Relaxed structures: Fm-3m HoS(100) on P63/mmc Ru(10-10)

3 cells of HoS(100) on 4 of Ru(10-10), with [001] along [1-210]; the film is strained by +4.2% and −1.1% in the plane and −0.2% along its normal. The learned potential PET-MAD placed the film on the substrate, for up to three pairs of terminations. DFT then relaxed up to 6 Å on each side of the interface, with the rest of the substrate held and the rest of the film rigid, and the same atoms of each slab alone.

The interface (15 Ho, 40 Ru and 15 S atoms), relaxed in r2SCAN+rVV10:
70
Lattice="-5.3983 0 0 -2.6992 -8.5338 0 0 0 38.4" pbc="T T F"
Ru -5.397 -5.338 7.421
Ru -2.698 -5.338 7.421
Ru -5.397 -1.071 7.421
Ru -2.698 -1.071 7.421
Ru -6.746 -7.471 8.083
Ru -4.047 -7.471 8.083
Ru -4.047 -3.204 8.083
Ru -1.348 -3.204 8.083
Ru -6.749 -5.335 9.606
Ru -4.05 -5.335 9.606
Ru -4.05 -1.068 9.606
Ru -1.35 -1.068 9.606
Ru -5.399 -7.469 10.376
Ru -2.699 -7.469 10.376
Ru -5.399 -3.202 10.376
Ru -2.699 -3.202 10.376
Ru -5.399 -5.334 11.96
Ru -2.7 -5.334 11.96
Ru -5.399 -1.067 11.96
Ru -2.7 -1.067 11.96
Ru -6.746 -7.465 12.714
Ru -4.05 -7.462 12.724
Ru -4.049 -3.202 12.715
Ru -1.35 -3.202 12.722
Ru -6.754 -5.334 14.327
Ru -4.046 -5.326 14.329
Ru -4.06 -1.067 14.305
Ru -1.323 -1.064 14.297
Ru -5.386 -7.466 15.017
Ru -2.687 -3.192 15.032
Ru -2.711 -7.459 15.077
Ru -5.415 -3.207 15.075
Ru -5.392 -5.351 16.596
Ru -2.724 -5.316 16.608
Ru -5.469 -1.056 16.607
Ru -2.68 -1.051 16.555
Ru -6.731 -7.516 17.236
Ru -4.039 -3.08 17.244
Ru -4.043 -7.421 17.444
Ru -1.352 -3.268 17.413
Ho -1.966 -1.154 19.335
Ho -4.644 -4.105 19.631
Ho -7.362 -6.849 19.716
S -4.631 -6.893 19.797
S -1.913 -4.009 19.774
S -4.639 -1.194 19.977
S -7.281 -6.854 22.534
Ho -4.585 -6.879 22.502
S -4.582 -4.023 22.513
Ho -1.884 -3.998 22.495
S -1.903 -1.174 22.49
Ho -4.598 -1.173 22.564
Ho -7.288 -6.859 25.273
S -4.589 -6.859 25.273
Ho -4.589 -4.014 25.273
S -1.89 -4.014 25.273
S -4.589 -1.17 25.273
Ho -1.89 -1.17 25.273
S -7.29 -6.857 27.986
S -4.591 -4.013 27.986
S -1.892 -1.168 27.986
Ho -4.59 -6.858 28.053
Ho -1.891 -4.014 28.053
Ho -4.59 -1.169 28.053
Ho -7.291 -6.858 30.61
Ho -4.591 -4.013 30.61
Ho -1.892 -1.168 30.61
S -4.592 -6.857 30.911
S -1.893 -4.012 30.911
S -4.592 -1.168 30.911

The strained slab of Fm-3m HoS(100) alone (15 Ho and 15 S atoms), relaxed in r2SCAN+rVV10:
30
Lattice="-5.3983 0 0 -2.6992 -8.5338 0 0 0 25.6" pbc="T T F"
S -4.577 -6.83 7.192
S -1.878 -3.986 7.192
S -4.577 -1.141 7.192
Ho -7.276 -6.83 7.549
Ho -4.577 -3.986 7.549
Ho -1.878 -1.141 7.549
Ho -4.577 -6.83 10.016
Ho -1.877 -3.986 10.016
Ho -4.576 -1.141 10.016
S -7.276 -6.83 10.143
S -4.576 -3.986 10.143
S -1.877 -1.141 10.143
Ho -7.275 -6.83 12.8
S -4.576 -6.83 12.8
Ho -4.576 -3.985 12.8
S -1.877 -3.985 12.8
S -4.576 -1.141 12.8
Ho -1.877 -1.141 12.8
S -7.277 -6.828 15.513
S -4.578 -3.984 15.513
S -1.879 -1.139 15.513
Ho -4.577 -6.83 15.58
Ho -1.878 -3.985 15.58
Ho -4.577 -1.14 15.58
Ho -7.278 -6.829 18.137
Ho -4.578 -3.984 18.137
Ho -1.879 -1.14 18.137
S -4.579 -6.828 18.438
S -1.88 -3.983 18.438
S -4.579 -1.139 18.438
